Relaxed structures from a DFT study of an adlayer of Me-amd on Ru(10-15)

They can include metastable forms and reference structures, such as a clean host or a free molecule. Learned potentials proposed many of the starting structures, and made any amorphous part.

A slab (C24H54N12Ru100), relaxed in rev-vdW-DF2 with the first 50 atoms held:
190
Lattice="14.2115 0 0 -6.4626 11.9131 0 0 0 25" pbc="T T F"
Ru 7.378 0.919 6
Ru 6.086 3.301 6
Ru 4.793 5.684 6
Ru 3.501 8.067 6
Ru 2.208 10.449 6
Ru 0.273 0.148 6.134
Ru -1.02 2.53 6.134
Ru -2.312 4.913 6.134
Ru -3.605 7.296 6.134
Ru -4.897 9.678 6.134
Ru 4.793 1.058 6.803
Ru 3.501 3.441 6.803
Ru 2.208 5.824 6.803
Ru 0.916 8.206 6.803
Ru -0.377 10.589 6.803
Ru 11.899 0.287 6.937
Ru 10.607 2.67 6.937
Ru 9.314 5.053 6.937
Ru 8.022 7.435 6.937
Ru 6.729 9.818 6.937
Ru 2.208 1.198 7.607
Ru 0.916 3.581 7.607
Ru -0.377 5.963 7.607
Ru -1.669 8.346 7.607
Ru -2.962 10.729 7.607
Ru 9.314 0.427 7.741
Ru 8.022 2.81 7.741
Ru 6.729 5.192 7.741
Ru 5.437 7.575 7.741
Ru 4.144 9.957 7.741
Ru -0.377 1.338 8.411
Ru -1.669 3.72 8.411
Ru -2.962 6.103 8.411
Ru -4.254 8.485 8.411
Ru -5.547 10.868 8.411
Ru 6.729 0.567 8.544
Ru 5.437 2.949 8.544
Ru 4.144 5.332 8.544
Ru 2.852 7.714 8.544
Ru 1.559 10.097 8.544
Ru 11.25 1.477 9.214
Ru 9.957 3.86 9.214
Ru 8.665 6.242 9.214
Ru 7.372 8.625 9.214
Ru 6.08 11.008 9.214
Ru 4.144 0.706 9.348
Ru 2.852 3.089 9.348
Ru 1.559 5.471 9.348
Ru 0.267 7.854 9.348
Ru -1.026 10.237 9.348
Ru 8.671 1.613 10.003
Ru 7.387 4.013 10.016
Ru 6.083 6.391 10.011
Ru 4.785 8.771 10.027
Ru 3.505 11.142 10.018
Ru 1.573 0.857 10.138
Ru 0.272 3.234 10.121
Ru -1.023 5.613 10.117
Ru -2.322 7.997 10.112
Ru -3.605 10.384 10.121
Ru 6.087 1.765 10.775
Ru 4.798 4.148 10.772
Ru 3.506 6.517 10.767
Ru 2.203 8.902 10.804
Ru 0.916 11.294 10.762
Ru 13.175 0.99 10.938
Ru 11.888 3.362 10.929
Ru 10.597 5.744 10.942
Ru 9.304 8.13 10.931
Ru 8.011 10.506 10.924
Ru 3.503 1.902 11.635
Ru 2.204 4.248 11.63
Ru 0.877 6.647 11.615
Ru -0.413 9.032 11.612
Ru -1.7 11.442 11.626
Ru 10.593 1.129 11.719
Ru 9.29 3.484 11.715
Ru 8.003 5.896 11.737
Ru 6.711 8.258 11.736
Ru 5.415 10.645 11.74
Ru -0.451 4.424 12.33
Ru -1.691 6.791 12.325
Ru -2.992 9.168 12.314
Ru 7.991 1.246 12.442
Ru 0.882 2.021 12.396
Ru 6.712 3.648 12.446
Ru -4.298 11.575 12.386
Ru 5.388 5.995 12.463
Ru 4.103 8.353 12.582
Ru 2.816 10.788 12.555
Ru 11.269 4.565 13.113
Ru 8.671 9.312 13.118
Ru 7.312 11.678 13.081
Ru 12.549 2.243 13.152
Ru 2.829 6.122 13.193
Ru 10.036 7.027 13.151
Ru 0.239 10.924 13.188
Ru 5.512 1.45 13.26
Ru 4.225 3.793 13.28
Ru 1.488 8.565 13.319
N 2.597 0.109 14.403
N 1.5 2.157 14.413
H 5.03 11.69 14.425
H 8.684 4.93 14.556
H 6.092 9.313 14.613
H -2.962 10.138 14.573
H 0.226 3.794 14.702
N 4.316 8.25 14.737
N 3.081 10.979 14.65
H 1.953 4.167 14.843
N 10.522 4.004 14.943
N 2.237 7.263 14.907
H 7.831 0.845 15.004
C 2.266 1.248 15.024
N 0.999 10.045 14.983
C 1.186 3.405 15.085
H 0.415 6.269 15.075
H -2.03 6.502 15.141
C -2.971 11.11 15.095
H -1.931 11.492 15.065
N 6.087 1.952 15.195
N 12.211 2.43 15.207
N -3.872 7.487 15.172
N 8.783 9.214 15.185
C 4.258 11.607 15.206
N 4.696 3.791 15.317
H 6.273 7.68 15.261
C 5.621 8.575 15.274
H -0.834 9.122 15.329
H 7.505 10.869 15.272
C 9.217 4.477 15.404
H 10.484 0.719 15.535
H 3.681 5.56 15.49
C 3.361 7.8 15.52
C 2.155 10.594 15.5
H -0.398 1.15 15.573
C 11.219 3.167 15.726
C 1.213 6.624 15.742
C 7.201 1.256 15.806
H 8.599 3.64 15.769
C 9.601 8.379 15.845
C 5.555 2.951 15.897
C -2.731 6.906 15.885
C -0.076 9.673 15.903
C 8.122 10.255 15.958
C 13.016 1.647 16.139
C 4.279 4.911 16.129
H -3.26 10.923 16.146
H 4.675 11.04 16.056
H 1.087 3.312 16.179
H 9.288 5.244 16.198
H 1.62 5.76 16.293
H 5.582 8.977 16.298
H 6.852 0.427 16.444
C 2.746 1.464 16.446
H 7.838 1.914 16.42
H -0.56 10.558 16.353
H -5.371 10.935 16.446
H 5.137 5.499 16.506
H 0.766 7.306 16.478
H -2.2 7.662 16.491
H 3.77 1.09 16.567
H -3.014 6.07 16.55
H 12.427 0.876 16.668
H 2.747 2.521 16.721
H 0.265 9.029 16.729
H 7.44 9.864 16.733
H -0.714 2.279 16.907
H 3.658 4.607 16.998
C 3.412 7.776 17.026
C 2.343 10.826 16.981
H 2.103 0.923 17.164
C 10.908 3.057 17.202
H 2.499 11.899 17.173
C 5.913 3.129 17.36
H 3.472 6.748 17.408
H 2.489 8.202 17.441
H 4.264 8.33 17.431
C -4.51 8.466 17.352
H 3.243 10.322 17.355
H 10.607 2.033 17.477
H 10.112 3.743 17.506
H 6.718 3.873 17.49
H 1.488 10.493 17.577
H -3.84 9.285 17.669
H 6.247 2.188 17.81
H 11.806 3.29 17.797
H 10.085 7.535 17.783
H 8.717 8.666 17.795
H 5.049 3.486 17.933

A slab (C24H54N12Ru100), relaxed in rev-vdW-DF2 with the first 50 atoms held:
190
Lattice="14.2115 0 0 -6.4626 11.9131 0 0 0 25" pbc="T T F"
Ru 7.378 0.919 6
Ru 6.086 3.301 6
Ru 4.793 5.684 6
Ru 3.501 8.067 6
Ru 2.208 10.449 6
Ru 0.273 0.148 6.134
Ru -1.02 2.53 6.134
Ru -2.312 4.913 6.134
Ru -3.605 7.296 6.134
Ru -4.897 9.678 6.134
Ru 4.793 1.058 6.803
Ru 3.501 3.441 6.803
Ru 2.208 5.824 6.803
Ru 0.916 8.206 6.803
Ru -0.377 10.589 6.803
Ru 11.899 0.287 6.937
Ru 10.607 2.67 6.937
Ru 9.314 5.053 6.937
Ru 8.022 7.435 6.937
Ru 6.729 9.818 6.937
Ru 2.208 1.198 7.607
Ru 0.916 3.581 7.607
Ru -0.377 5.963 7.607
Ru -1.669 8.346 7.607
Ru -2.962 10.729 7.607
Ru 9.314 0.427 7.741
Ru 8.022 2.81 7.741
Ru 6.729 5.192 7.741
Ru 5.437 7.575 7.741
Ru 4.144 9.957 7.741
Ru -0.377 1.338 8.411
Ru -1.669 3.72 8.411
Ru -2.962 6.103 8.411
Ru -4.254 8.485 8.411
Ru -5.547 10.868 8.411
Ru 6.729 0.567 8.544
Ru 5.437 2.949 8.544
Ru 4.144 5.332 8.544
Ru 2.852 7.714 8.544
Ru 1.559 10.097 8.544
Ru 11.25 1.477 9.214
Ru 9.957 3.86 9.214
Ru 8.665 6.242 9.214
Ru 7.372 8.625 9.214
Ru 6.08 11.008 9.214
Ru 4.144 0.706 9.348
Ru 2.852 3.089 9.348
Ru 1.559 5.471 9.348
Ru 0.267 7.854 9.348
Ru -1.026 10.237 9.348
Ru 8.664 1.618 10.015
Ru 7.371 3.993 10.017
Ru 6.083 6.378 10.014
Ru 4.792 8.76 10
Ru 3.499 11.158 10.017
Ru 1.561 0.863 10.129
Ru 0.268 3.233 10.127
Ru -1.013 5.62 10.132
Ru -2.303 8.006 10.124
Ru -3.598 10.387 10.123
Ru 6.076 1.749 10.779
Ru 4.796 4.139 10.786
Ru 3.495 6.521 10.775
Ru 2.21 8.915 10.769
Ru 0.911 11.29 10.791
Ru 11.898 3.354 10.934
Ru 10.596 5.749 10.916
Ru 9.296 8.134 10.931
Ru 8.011 10.506 10.939
Ru 13.177 0.977 10.952
Ru 3.465 1.888 11.645
Ru 2.189 4.274 11.63
Ru 0.904 6.663 11.622
Ru 10.591 1.122 11.736
Ru 9.292 3.489 11.732
Ru 8.018 5.894 11.697
Ru 6.717 8.272 11.704
Ru -0.391 9.044 11.652
Ru 5.411 10.635 11.693
Ru -1.682 11.417 11.657
Ru 0.862 2.003 12.346
Ru -3.016 9.187 12.322
Ru -4.323 11.571 12.334
Ru -0.437 4.433 12.392
Ru -1.713 6.798 12.373
Ru 4.097 8.39 12.439
Ru 7.944 1.22 12.473
Ru 6.675 3.609 12.524
Ru 5.417 5.984 12.515
Ru 2.811 10.779 12.46
Ru 11.166 4.511 13.095
Ru 9.936 6.954 13.074
Ru 7.358 11.664 13.132
Ru 12.54 2.213 13.176
Ru 2.874 6.204 13.204
Ru 8.751 9.403 13.158
Ru 5.373 1.383 13.287
Ru 4.102 3.773 13.3
Ru 1.61 8.549 13.26
Ru 0.348 10.914 13.323
N -0.008 4.956 14.387
N -1.151 6.977 14.388
N 7.173 4.037 14.518
N 6.128 6.113 14.473
H 5.37 8.067 14.54
H -2.272 8.732 14.54
H 0.794 3.033 14.6
H 4.56 10.399 14.61
H 8.056 2.143 14.659
H -2.028 10.957 14.831
H 1.927 4.336 14.921
N 6.581 10.9 14.9
H 11.303 0.19 14.979
N 4.268 1.113 15.027
C -0.407 6.059 15.018
C 0.878 4.031 15.065
N 11.127 4.403 15.138
C 6.839 5.177 15.119
H 9.805 6.034 15.077
C 6.016 7.401 15.136
C -1.517 8.178 15.125
H 3.185 7.103 15.236
H 7 7.886 15.195
N 8.461 9.592 15.211
C 5.174 11.087 15.233
H -3.67 11.511 15.208
N 12.475 2.512 15.26
C 7.947 3.057 15.269
N 4.031 3.398 15.344
N 1.956 8.797 15.29
H -0.662 8.86 15.262
N 0.85 10.842 15.375
C -2.596 11.681 15.425
H -0.178 1.147 15.55
H 8.971 3.404 15.482
H -4.08 8.41 15.542
H 6.468 0.821 15.614
C 7.381 10.204 15.72
C 3.839 2.135 15.767
C 10.461 5.503 15.81
C 11.771 3.481 15.865
H 4.378 5.365 15.901
C 2.852 7.87 15.965
C 1.578 9.888 15.969
H 0.659 3.914 16.139
H -1.964 7.963 16.115
C -4.82 8.955 16.133
C 6.997 0.079 16.215
C -0.912 1.694 16.151
H 7.444 2.764 16.207
H -3.04 6.238 16.221
H 5.584 7.324 16.152
C 3.965 4.455 16.347
H 3.764 8.366 16.335
H 4.944 10.876 16.292
C -0.069 6.301 16.476
H -2.409 11.481 16.497
H 7.906 0.552 16.627
H 9.788 5.179 16.618
C 7.217 5.448 16.561
H 7.864 6.335 16.632
H 0.163 7.359 16.642
H 12.699 0.956 16.709
H 2.936 4.683 16.679
H 0.786 5.709 16.813
H 2.376 7.332 16.802
H 8.894 8.234 16.809
H -4.278 9.688 16.762
H 2.276 1.159 16.869
H -0.366 2.302 16.89
H 7.734 4.606 17.025
C 3.105 1.858 17.061
H -0.93 6.048 17.119
H -0.126 11.721 17.061
H 4.559 4.2 17.244
H 6.32 5.665 17.16
C 7.117 10.099 17.206
C 11.713 3.51 17.378
C 1.964 10.056 17.424
H 2.685 2.768 17.5
H 6.805 9.081 17.495
H 6.349 10.801 17.544
H 2.711 10.86 17.535
H 3.762 1.383 17.809
H 11.51 2.505 17.774
H -1.537 3.833 17.81
H 10.942 4.187 17.755
H 8.04 10.321 17.762
H 2.384 9.145 17.856
H 1.094 10.348 18.029

A slab (C28H63N14Ru100), relaxed in rev-vdW-DF2 with the first 50 atoms held:
205
Lattice="14.2115 0 0 -6.4626 11.9131 0 0 0 25" pbc="T T F"
Ru 7.378 0.919 6
Ru 6.086 3.301 6
Ru 4.793 5.684 6
Ru 3.501 8.067 6
Ru 2.208 10.449 6
Ru 0.273 0.148 6.134
Ru -1.02 2.53 6.134
Ru -2.312 4.913 6.134
Ru -3.605 7.296 6.134
Ru -4.897 9.678 6.134
Ru 4.793 1.058 6.803
Ru 3.501 3.441 6.803
Ru 2.208 5.824 6.803
Ru 0.916 8.206 6.803
Ru -0.377 10.589 6.803
Ru 11.899 0.287 6.937
Ru 10.607 2.67 6.937
Ru 9.314 5.053 6.937
Ru 8.022 7.435 6.937
Ru 6.729 9.818 6.937
Ru 2.208 1.198 7.607
Ru 0.916 3.581 7.607
Ru -0.377 5.963 7.607
Ru -1.669 8.346 7.607
Ru -2.962 10.729 7.607
Ru 9.314 0.427 7.741
Ru 8.022 2.81 7.741
Ru 6.729 5.192 7.741
Ru 5.437 7.575 7.741
Ru 4.144 9.957 7.741
Ru -0.377 1.338 8.411
Ru -1.669 3.72 8.411
Ru -2.962 6.103 8.411
Ru -4.254 8.485 8.411
Ru -5.547 10.868 8.411
Ru 6.729 0.567 8.544
Ru 5.437 2.949 8.544
Ru 4.144 5.332 8.544
Ru 2.852 7.714 8.544
Ru 1.559 10.097 8.544
Ru 11.25 1.477 9.214
Ru 9.957 3.86 9.214
Ru 8.665 6.242 9.214
Ru 7.372 8.625 9.214
Ru 6.08 11.008 9.214
Ru 4.144 0.706 9.348
Ru 2.852 3.089 9.348
Ru 1.559 5.471 9.348
Ru 0.267 7.854 9.348
Ru -1.026 10.237 9.348
Ru 8.669 1.621 10.006
Ru 7.381 4.006 10.012
Ru 6.077 6.393 10.01
Ru 4.771 8.769 10.03
Ru 3.498 11.138 10.012
Ru 1.586 0.854 10.137
Ru 0.27 3.232 10.124
Ru -1.028 5.607 10.13
Ru -2.324 7.981 10.123
Ru -3.603 10.376 10.125
Ru 6.078 1.768 10.791
Ru 4.798 4.142 10.784
Ru 3.488 6.528 10.781
Ru 2.198 8.906 10.803
Ru 0.913 11.283 10.774
Ru 13.18 0.984 10.913
Ru 10.594 5.725 10.943
Ru 9.291 8.145 10.943
Ru 8.015 10.497 10.933
Ru 11.891 3.362 10.952
Ru 3.513 1.905 11.631
Ru 2.2 4.247 11.616
Ru 0.872 6.642 11.606
Ru -0.427 9.02 11.614
Ru -1.702 11.452 11.636
Ru 10.606 1.11 11.687
Ru 6.7 8.287 11.7
Ru 5.397 10.633 11.749
Ru 9.268 3.463 11.761
Ru 7.949 5.889 11.751
Ru -0.413 4.409 12.332
Ru -1.694 6.747 12.33
Ru -2.995 9.182 12.315
Ru 0.899 2.01 12.375
Ru -4.295 11.554 12.386
Ru 7.943 1.207 12.45
Ru 6.706 3.667 12.514
Ru 5.324 6.011 12.464
Ru 4.069 8.37 12.612
Ru 2.817 10.792 12.551
Ru 12.609 2.174 13.105
Ru 9.991 6.978 13.111
Ru 7.287 11.654 13.066
Ru 11.249 4.485 13.213
Ru 2.8 6.111 13.204
Ru 8.734 9.349 13.165
Ru 0.223 10.915 13.196
Ru 5.462 1.45 13.31
Ru 4.166 3.8 13.286
Ru 1.447 8.598 13.314
N 9.286 3.739 13.834
N 8.245 5.887 13.826
H 7.269 7.707 14.133
H 10.24 1.935 14.174
C 8.135 4.505 14.201
N 2.591 0.109 14.402
H 11.42 0.062 14.388
H 8.447 1.865 14.44
N 1.514 2.166 14.39
H 6.254 6.27 14.491
H -1.416 7.738 14.543
H -2.882 10.186 14.543
C 9.381 2.486 14.562
H 0.284 3.849 14.573
C 7.295 6.698 14.559
N 3.095 11.09 14.642
N 4.116 8.283 14.831
H 5.957 9.226 14.807
H 1.99 4.139 14.93
H 0.318 6.098 14.937
N 2.07 7.215 14.881
N -3.46 7.654 14.95
C 2.215 1.228 15.031
N 1.051 10.087 15.002
H 13.843 0.379 15.082
C 1.174 3.407 15.056
C -2.989 11.117 15.12
N 12.725 2.155 15.173
N 9.003 9.126 15.249
H -1.978 11.552 15.204
C 4.271 11.712 15.205
H -1.923 6.219 15.266
C -2.1 7.298 15.303
N 5.655 1.811 15.378
N 4.442 3.78 15.362
N 11.592 4.168 15.39
H 3.746 5.704 15.45
H -0.825 9.309 15.377
H 7.078 0.339 15.502
C 5.309 8.715 15.529
C 2.188 10.682 15.5
C 7.6 4.297 15.601
H 7.562 6.778 15.632
C 3.126 7.797 15.555
H 7.393 10.379 15.627
H 9.51 2.629 15.651
H 6.582 4.677 15.669
C 1.029 6.53 15.654
H 10.493 0.71 15.775
C 13.397 1.062 15.839
H 10.13 5.614 15.77
C -4.218 8.388 15.768
C 12.211 3.122 15.938
H 7.57 3.242 15.853
H 4.798 11.04 15.891
C 5.102 2.835 16.03
H 5.846 7.857 15.964
C 0.01 9.71 15.951
H 0.932 3.299 16.13
H -3.358 10.857 16.127
C 6.557 1.012 16.18
C 4.073 4.936 16.15
C 8.168 9.853 16.19
C 10.757 4.916 16.329
H 1.446 5.715 16.265
H 0.478 7.2 16.327
H -1.793 7.683 16.289
H 8.209 4.82 16.36
H 5.103 9.402 16.364
H 12.725 0.458 16.472
H 0.03 1.388 16.463
C 2.55 1.358 16.504
H -0.369 10.562 16.53
H 3.575 1.029 16.695
H 7.309 1.619 16.719
H 4.915 5.348 16.74
H 0.339 8.945 16.673
H -5.469 10.61 16.759
H 6.03 0.418 16.95
H 2.446 2.381 16.872
H 10.104 4.249 16.918
H 3.245 4.723 16.856
H 7.669 9.194 16.926
C 2.378 10.929 16.978
H 1.891 0.706 17.105
H -2.866 5.506 17.055
C 3.099 7.78 17.061
H 8.911 0.099 17.169
C -4.006 8.378 17.267
H 3.322 10.496 17.338
C 12.292 3.002 17.448
H 3.084 6.749 17.442
H 2.181 8.255 17.434
C 5.253 2.948 17.536
H 3.958 8.288 17.509
H -3.224 7.676 17.57
H 1.561 10.53 17.586
H -3.755 9.375 17.665
H -1.068 2.392 17.766
H 6.147 3.54 17.8
H 9.272 8.066 17.763
H 11.379 2.529 17.854
H -1.827 3.986 17.924
H 5.359 1.966 18.01
H 4.388 3.443 17.989

A slab (C28H63N14Ru100), relaxed in rev-vdW-DF2 with the first 50 atoms held:
205
Lattice="14.2115 0 0 -6.4626 11.9131 0 0 0 25" pbc="T T F"
Ru 7.378 0.919 6
Ru 6.086 3.301 6
Ru 4.793 5.684 6
Ru 3.501 8.067 6
Ru 2.208 10.449 6
Ru 0.273 0.148 6.134
Ru -1.02 2.53 6.134
Ru -2.312 4.913 6.134
Ru -3.605 7.296 6.134
Ru -4.897 9.678 6.134
Ru 4.793 1.058 6.803
Ru 3.501 3.441 6.803
Ru 2.208 5.824 6.803
Ru 0.916 8.206 6.803
Ru -0.377 10.589 6.803
Ru 11.899 0.287 6.937
Ru 10.607 2.67 6.937
Ru 9.314 5.053 6.937
Ru 8.022 7.435 6.937
Ru 6.729 9.818 6.937
Ru 2.208 1.198 7.607
Ru 0.916 3.581 7.607
Ru -0.377 5.963 7.607
Ru -1.669 8.346 7.607
Ru -2.962 10.729 7.607
Ru 9.314 0.427 7.741
Ru 8.022 2.81 7.741
Ru 6.729 5.192 7.741
Ru 5.437 7.575 7.741
Ru 4.144 9.957 7.741
Ru -0.377 1.338 8.411
Ru -1.669 3.72 8.411
Ru -2.962 6.103 8.411
Ru -4.254 8.485 8.411
Ru -5.547 10.868 8.411
Ru 6.729 0.567 8.544
Ru 5.437 2.949 8.544
Ru 4.144 5.332 8.544
Ru 2.852 7.714 8.544
Ru 1.559 10.097 8.544
Ru 11.25 1.477 9.214
Ru 9.957 3.86 9.214
Ru 8.665 6.242 9.214
Ru 7.372 8.625 9.214
Ru 6.08 11.008 9.214
Ru 4.144 0.706 9.348
Ru 2.852 3.089 9.348
Ru 1.559 5.471 9.348
Ru 0.267 7.854 9.348
Ru -1.026 10.237 9.348
Ru 8.669 1.621 10.006
Ru 7.381 4.006 10.012
Ru 6.077 6.393 10.01
Ru 4.772 8.769 10.03
Ru 3.498 11.138 10.013
Ru 1.586 0.854 10.137
Ru 0.27 3.232 10.123
Ru -1.027 5.607 10.13
Ru -2.324 7.981 10.122
Ru -3.603 10.376 10.125
Ru 6.078 1.768 10.791
Ru 4.798 4.142 10.784
Ru 3.488 6.528 10.781
Ru 2.198 8.906 10.803
Ru 0.913 11.283 10.774
Ru 13.18 0.983 10.912
Ru 10.594 5.725 10.943
Ru 9.291 8.145 10.943
Ru 8.015 10.497 10.934
Ru 11.891 3.362 10.952
Ru 3.513 1.906 11.631
Ru 2.2 4.247 11.616
Ru 0.872 6.642 11.606
Ru -0.427 9.02 11.613
Ru -1.702 11.452 11.636
Ru 10.606 1.11 11.687
Ru 6.7 8.287 11.7
Ru 5.397 10.632 11.749
Ru 9.268 3.463 11.761
Ru 7.949 5.889 11.751
Ru -0.413 4.409 12.332
Ru -1.694 6.747 12.33
Ru -2.994 9.182 12.314
Ru 0.899 2.011 12.375
Ru -4.295 11.555 12.387
Ru 7.943 1.206 12.45
Ru 6.707 3.667 12.514
Ru 5.324 6.011 12.464
Ru 4.07 8.37 12.612
Ru 2.816 10.792 12.552
Ru 12.609 2.173 13.104
Ru 9.992 6.977 13.111
Ru 7.287 11.653 13.066
Ru 11.249 4.483 13.212
Ru 2.799 6.113 13.203
Ru 8.737 9.349 13.166
Ru 0.222 10.914 13.196
Ru 5.462 1.45 13.31
Ru 4.166 3.801 13.287
Ru 1.448 8.597 13.315
N 9.286 3.739 13.834
N 8.247 5.888 13.826
H 7.273 7.708 14.132
H 10.241 1.935 14.174
C 8.136 4.506 14.2
N 2.59 0.112 14.402
H 11.41 0.069 14.392
H 8.447 1.865 14.439
N 1.513 2.168 14.39
H 6.257 6.273 14.491
H -1.406 7.733 14.536
H -2.88 10.191 14.544
C 9.381 2.486 14.561
H 0.286 3.854 14.57
C 7.299 6.7 14.559
N 3.089 11.09 14.644
N 4.124 8.288 14.829
H 5.965 9.233 14.8
H 1.99 4.137 14.942
H 0.329 6.1 14.945
N 2.079 7.217 14.884
N -3.45 7.652 14.946
C 2.215 1.231 15.031
N 1.046 10.086 15.003
H 13.844 0.374 15.079
C 1.171 3.408 15.058
C -2.988 11.121 15.121
N 12.726 2.151 15.171
H -1.978 11.557 15.205
C 4.263 11.714 15.208
H -1.917 6.212 15.255
C -2.091 7.292 15.296
N 9.013 9.123 15.251
N 5.654 1.812 15.377
N 4.444 3.783 15.362
N 11.593 4.164 15.39
H 3.76 5.71 15.448
H -0.836 9.319 15.375
H 7.079 0.34 15.501
C 5.318 8.722 15.524
C 2.182 10.681 15.502
C 7.602 4.299 15.601
H 7.567 6.78 15.631
C 3.136 7.802 15.555
H 7.403 10.374 15.634
H 9.51 2.63 15.65
H 6.585 4.68 15.67
C 1.041 6.533 15.66
H 10.483 0.71 15.782
C 13.396 1.056 15.836
H 10.135 5.615 15.769
C -4.206 8.386 15.767
C 12.21 3.117 15.937
H 7.57 3.243 15.852
C 0.002 9.711 15.95
H 4.793 11.042 15.891
C 5.103 2.837 16.029
H 5.856 7.866 15.959
H 0.92 3.296 16.129
C 4.08 4.94 16.149
H -3.357 10.861 16.127
C 6.557 1.013 16.179
C 8.18 9.85 16.194
C 10.761 4.915 16.329
H 1.461 5.719 16.271
H 0.491 7.203 16.334
H -1.78 7.672 16.282
H 8.213 4.819 16.359
H 5.113 9.41 16.359
H 12.723 0.45 16.466
H 0.028 1.38 16.461
C 2.55 1.363 16.504
H -0.37 10.563 16.534
H 3.574 1.031 16.695
H 7.31 1.621 16.717
H 4.925 5.347 16.74
H 0.326 8.941 16.668
H -5.456 10.608 16.761
H 6.031 0.419 16.949
H 2.449 2.388 16.869
H 10.107 4.25 16.919
H 3.251 4.732 16.854
H 7.684 9.19 16.932
C 2.371 10.926 16.98
H 1.889 0.715 17.107
H -2.859 5.504 17.053
C 3.112 7.788 17.061
H 8.891 0.096 17.174
C -3.99 8.377 17.265
H 3.32 10.503 17.338
C 12.286 2.993 17.447
H 3.115 6.759 17.444
H 2.187 8.249 17.435
C 5.255 2.948 17.535
H 3.963 8.311 17.506
H -3.203 7.679 17.565
H 1.559 10.516 17.587
H -3.743 9.375 17.662
H -1.076 2.38 17.766
H 11.371 2.52 17.848
H 6.156 3.529 17.8
H 9.292 8.059 17.764
H -1.834 3.975 17.927
H 5.349 1.965 18.009
H 4.395 3.452 17.988
